Relaxed structures from a DFT study of C6H6 adsorbed on Al-terminated Al3Ti(110)

They can include metastable forms and reference structures, such as a clean host or a free molecule. Learned potentials proposed many of the starting structures, and made any amorphous part.

A slab (Al66C6H6Ti18), relaxed in rev-vdW-DF2 with the first 48 atoms held:
96
Lattice="10.842 0 0 -2.7105 12.9145 0 0 0 25" pbc="T T F"
Al 1.355 2.152 6
Al 4.066 2.152 6
Al 6.776 2.152 6
Al 9.487 2.152 6
Al -1.355 6.457 6
Al 1.355 6.457 6
Al 4.066 6.457 6
Al 6.776 6.457 6
Al -1.355 10.762 6
Al 1.355 10.762 6
Al 4.066 10.762 6
Al 6.776 10.762 6
Al 0 0 7.355
Ti 2.711 0 7.355
Al 5.421 0 7.355
Ti 8.132 0 7.355
Ti 0 4.305 7.355
Al 2.71 4.305 7.355
Ti 5.421 4.305 7.355
Al 8.132 4.305 7.355
Al 0 8.61 7.355
Ti 2.711 8.61 7.355
Al 5.421 8.61 7.355
Ti 8.131 8.61 7.355
Al 1.355 2.152 8.71
Al 4.066 2.152 8.71
Al 6.776 2.152 8.71
Al 9.487 2.152 8.71
Al -1.355 6.457 8.71
Al 1.355 6.457 8.71
Al 4.066 6.457 8.71
Al 6.776 6.457 8.71
Al -1.355 10.762 8.71
Al 1.355 10.762 8.71
Al 4.066 10.762 8.71
Al 6.776 10.762 8.71
Ti 0 0 10.066
Al 2.711 0 10.066
Ti 5.421 0 10.066
Al 8.132 0 10.066
Al 0 4.305 10.066
Ti 2.71 4.305 10.066
Al 5.421 4.305 10.066
Ti 8.132 4.305 10.066
Ti 0 8.61 10.066
Al 2.711 8.61 10.066
Ti 5.421 8.61 10.066
Al 8.131 8.61 10.066
Al 1.355 2.152 11.41
Al 4.066 2.152 11.41
Al 6.777 2.152 11.409
Al 9.486 2.152 11.41
Al -1.356 6.457 11.408
Al 1.356 6.457 11.409
Al 4.066 6.458 11.411
Al 6.777 6.458 11.411
Al -1.355 10.762 11.404
Al 1.355 10.762 11.404
Al 4.065 10.762 11.398
Al 6.777 10.762 11.397
Ti 2.711 0 12.783
Ti 0 4.305 12.785
Ti 5.421 4.306 12.784
Ti 2.71 8.612 12.778
Ti 8.133 8.612 12.778
Ti 5.421 12.906 12.78
Al -0.001 0 12.968
Al 5.422 0 12.968
Al 2.711 4.306 12.962
Al 8.131 4.306 12.963
Al 0 8.604 12.954
Al 5.421 8.616 12.969
Al -1.352 10.755 14.05
Al 1.353 10.755 14.05
Al 1.355 2.154 14.065
Al 4.067 2.154 14.065
Al 6.779 2.152 14.061
Al 9.484 2.152 14.061
Al -1.357 6.46 14.062
Al 1.357 6.46 14.063
Al 4.065 6.459 14.064
Al 6.777 6.459 14.065
Al 4.063 10.765 14.062
Al 6.779 10.764 14.061
H 4.407 8.864 17.008
H 6.888 9.097 16.996
C 4.864 9.853 17.081
C 6.255 9.984 17.072
H 2.971 10.889 17.193
C 4.057 10.994 17.172
C 6.837 11.255 17.159
H 7.924 11.358 17.163
H 6.718 0.234 17.328
H 9.197 0.467 17.32
C 4.641 12.262 17.263
C 6.029 12.392 17.258

A slab (Al66C6H6Ti18), relaxed in rev-vdW-DF2 with the first 48 atoms held:
96
Lattice="10.842 0 0 -2.7105 12.9145 0 0 0 25" pbc="T T F"
Al 1.355 2.152 6
Al 4.066 2.152 6
Al 6.776 2.152 6
Al 9.487 2.152 6
Al -1.355 6.457 6
Al 1.355 6.457 6
Al 4.066 6.457 6
Al 6.776 6.457 6
Al -1.355 10.762 6
Al 1.355 10.762 6
Al 4.066 10.762 6
Al 6.776 10.762 6
Al 0 0 7.355
Ti 2.711 0 7.355
Al 5.421 0 7.355
Ti 8.132 0 7.355
Ti 0 4.305 7.355
Al 2.71 4.305 7.355
Ti 5.421 4.305 7.355
Al 8.132 4.305 7.355
Al 0 8.61 7.355
Ti 2.711 8.61 7.355
Al 5.421 8.61 7.355
Ti 8.131 8.61 7.355
Al 1.355 2.152 8.71
Al 4.066 2.152 8.71
Al 6.776 2.152 8.71
Al 9.487 2.152 8.71
Al -1.355 6.457 8.71
Al 1.355 6.457 8.71
Al 4.066 6.457 8.71
Al 6.776 6.457 8.71
Al -1.355 10.762 8.71
Al 1.355 10.762 8.71
Al 4.066 10.762 8.71
Al 6.776 10.762 8.71
Ti 0 0 10.066
Al 2.711 0 10.066
Ti 5.421 0 10.066
Al 8.132 0 10.066
Al 0 4.305 10.066
Ti 2.71 4.305 10.066
Al 5.421 4.305 10.066
Ti 8.132 4.305 10.066
Ti 0 8.61 10.066
Al 2.711 8.61 10.066
Ti 5.421 8.61 10.066
Al 8.131 8.61 10.066
Al 1.355 2.152 11.409
Al 4.066 2.153 11.41
Al 6.776 2.153 11.41
Al 9.487 2.152 11.41
Al -1.356 6.457 11.397
Al 1.356 6.457 11.398
Al 4.066 6.458 11.404
Al 6.776 6.458 11.405
Al -1.356 10.761 11.412
Al 1.355 10.761 11.411
Al 4.065 10.763 11.409
Al 6.777 10.763 11.408
Ti 2.711 -0.001 12.785
Ti 8.132 0 12.785
Ti 0 4.313 12.78
Ti 5.421 4.305 12.783
Ti 2.711 8.608 12.778
Ti 8.13 8.607 12.778
Al 5.421 -0.001 12.962
Al 2.71 4.304 12.968
Al 8.132 4.305 12.968
Al 0 8.604 12.968
Al 5.421 8.615 12.954
Al -2.71 12.913 12.963
Al 4.069 6.463 14.049
Al 6.773 6.464 14.05
Al 1.353 2.153 14.061
Al 4.065 2.15 14.065
Al 6.777 2.15 14.065
Al 9.489 2.153 14.061
Al 1.359 6.455 14.061
Al 9.484 6.455 14.061
Al -1.356 10.76 14.066
Al 1.356 10.76 14.064
Al 4.064 10.759 14.063
Al 6.778 10.759 14.062
H -1.629 8.004 16.996
H 0.825 8.435 17.005
C -0.928 7.17 17.069
C 0.449 7.413 17.079
H 8.361 5.667 17.159
C 9.436 5.856 17.158
C 1.344 6.341 17.168
H 2.419 6.531 17.189
H 9.956 3.766 17.319
H 1.566 4.196 17.323
C -0.509 4.788 17.256
C 0.864 5.029 17.259

A slab (Al66C6H6Ti18), relaxed in rev-vdW-DF2 with the first 48 atoms held:
96
Lattice="10.842 0 0 -2.7105 12.9145 0 0 0 25" pbc="T T F"
Al 1.355 2.152 6
Al 4.066 2.152 6
Al 6.776 2.152 6
Al 9.487 2.152 6
Al -1.355 6.457 6
Al 1.355 6.457 6
Al 4.066 6.457 6
Al 6.776 6.457 6
Al -1.355 10.762 6
Al 1.355 10.762 6
Al 4.066 10.762 6
Al 6.776 10.762 6
Al 0 0 7.355
Ti 2.711 0 7.355
Al 5.421 0 7.355
Ti 8.132 0 7.355
Ti 0 4.305 7.355
Al 2.71 4.305 7.355
Ti 5.421 4.305 7.355
Al 8.132 4.305 7.355
Al 0 8.61 7.355
Ti 2.711 8.61 7.355
Al 5.421 8.61 7.355
Ti 8.131 8.61 7.355
Al 1.355 2.152 8.71
Al 4.066 2.152 8.71
Al 6.776 2.152 8.71
Al 9.487 2.152 8.71
Al -1.355 6.457 8.71
Al 1.355 6.457 8.71
Al 4.066 6.457 8.71
Al 6.776 6.457 8.71
Al -1.355 10.762 8.71
Al 1.355 10.762 8.71
Al 4.066 10.762 8.71
Al 6.776 10.762 8.71
Ti 0 0 10.066
Al 2.711 0 10.066
Ti 5.421 0 10.066
Al 8.132 0 10.066
Al 0 4.305 10.066
Ti 2.71 4.305 10.066
Al 5.421 4.305 10.066
Ti 8.132 4.305 10.066
Ti 0 8.61 10.066
Al 2.711 8.61 10.066
Ti 5.421 8.61 10.066
Al 8.131 8.61 10.066
Al 1.355 2.152 11.41
Al 4.066 2.152 11.41
Al 6.777 2.152 11.409
Al 9.486 2.152 11.41
Al -1.356 6.457 11.408
Al 1.356 6.457 11.409
Al 4.066 6.458 11.411
Al 6.777 6.458 11.411
Al -1.355 10.762 11.405
Al 1.355 10.762 11.404
Al 4.065 10.762 11.398
Al 6.777 10.763 11.398
Ti 2.711 0 12.783
Ti 0 4.305 12.785
Ti 5.421 4.306 12.784
Ti 2.709 8.612 12.778
Ti 8.132 8.612 12.778
Ti 5.421 12.906 12.78
Al -0.001 0.001 12.968
Al 5.422 0 12.969
Al 2.711 4.306 12.962
Al 8.132 4.306 12.962
Al 0 8.604 12.954
Al 5.421 8.615 12.968
Al -1.352 10.756 14.05
Al 1.352 10.755 14.049
Al 1.355 2.155 14.064
Al 4.067 2.155 14.065
Al 6.779 2.152 14.06
Al 9.484 2.152 14.062
Al -1.357 6.46 14.062
Al 1.357 6.461 14.063
Al 4.065 6.459 14.064
Al 6.778 6.459 14.065
Al 4.063 10.764 14.062
Al 6.779 10.764 14.06
H 6.219 8.771 17.003
H 3.77 9.228 16.993
C 5.854 9.797 17.077
C 4.48 10.054 17.066
H 7.834 10.656 17.187
C 6.761 10.859 17.166
C 4.016 11.373 17.154
H 2.943 11.575 17.155
H 9.717 0.087 17.321
H 7.269 0.544 17.315
C 6.295 12.176 17.257
C 4.924 12.432 17.253

A slab (Al66C6H6Ti18), relaxed in rev-vdW-DF2 with the first 48 atoms held:
96
Lattice="10.842 0 0 -2.7105 12.9145 0 0 0 25" pbc="T T F"
Al 1.355 2.152 6
Al 4.066 2.152 6
Al 6.776 2.152 6
Al 9.487 2.152 6
Al -1.355 6.457 6
Al 1.355 6.457 6
Al 4.066 6.457 6
Al 6.776 6.457 6
Al -1.355 10.762 6
Al 1.355 10.762 6
Al 4.066 10.762 6
Al 6.776 10.762 6
Al 0 0 7.355
Ti 2.711 0 7.355
Al 5.421 0 7.355
Ti 8.132 0 7.355
Ti 0 4.305 7.355
Al 2.71 4.305 7.355
Ti 5.421 4.305 7.355
Al 8.132 4.305 7.355
Al 0 8.61 7.355
Ti 2.711 8.61 7.355
Al 5.421 8.61 7.355
Ti 8.131 8.61 7.355
Al 1.355 2.152 8.71
Al 4.066 2.152 8.71
Al 6.776 2.152 8.71
Al 9.487 2.152 8.71
Al -1.355 6.457 8.71
Al 1.355 6.457 8.71
Al 4.066 6.457 8.71
Al 6.776 6.457 8.71
Al -1.355 10.762 8.71
Al 1.355 10.762 8.71
Al 4.066 10.762 8.71
Al 6.776 10.762 8.71
Ti 0 0 10.066
Al 2.711 0 10.066
Ti 5.421 0 10.066
Al 8.132 0 10.066
Al 0 4.305 10.066
Ti 2.71 4.305 10.066
Al 5.421 4.305 10.066
Ti 8.132 4.305 10.066
Ti 0 8.61 10.066
Al 2.711 8.61 10.066
Ti 5.421 8.61 10.066
Al 8.131 8.61 10.066
Al 1.356 2.153 11.408
Al 4.065 2.152 11.411
Al 6.776 2.152 11.411
Al 9.486 2.153 11.409
Al -1.355 6.457 11.41
Al 1.356 6.457 11.41
Al 4.065 6.457 11.409
Al 6.776 6.457 11.41
Al -1.355 10.763 11.405
Al 1.355 10.762 11.398
Al 4.066 10.762 11.398
Al 6.777 10.763 11.404
Ti 0 4.305 12.785
Ti 5.421 4.304 12.784
Ti 2.71 8.618 12.78
Ti 8.131 8.61 12.783
Ti -0.001 12.912 12.778
Ti 5.422 12.912 12.778
Al 0 0.005 12.954
Al 2.71 4.303 12.962
Al 8.131 4.303 12.962
Al 0 8.609 12.968
Al 5.42 8.61 12.969
Al 2.711 12.909 12.968
Al 6.779 10.769 14.049
Al 1.357 2.149 14.062
Al 9.485 2.149 14.063
Al 4.064 2.151 14.065
Al 6.777 2.15 14.064
Al -1.355 6.455 14.064
Al 1.358 6.458 14.062
Al 4.063 6.458 14.06
Al 6.775 6.455 14.065
Al -1.358 10.768 14.05
Al 1.352 10.76 14.061
Al 4.068 10.76 14.063
H 4.258 12.377 16.99
H 1.789 12.712 17.001
C 3.59 11.517 17.07
C 2.205 11.706 17.079
H 5.2 10.076 17.166
C 4.118 10.223 17.163
C 1.351 10.6 17.176
H 0.27 10.749 17.197
H 3.68 8.114 17.335
H 1.213 8.449 17.343
C 3.264 9.121 17.268
C 1.883 9.309 17.273
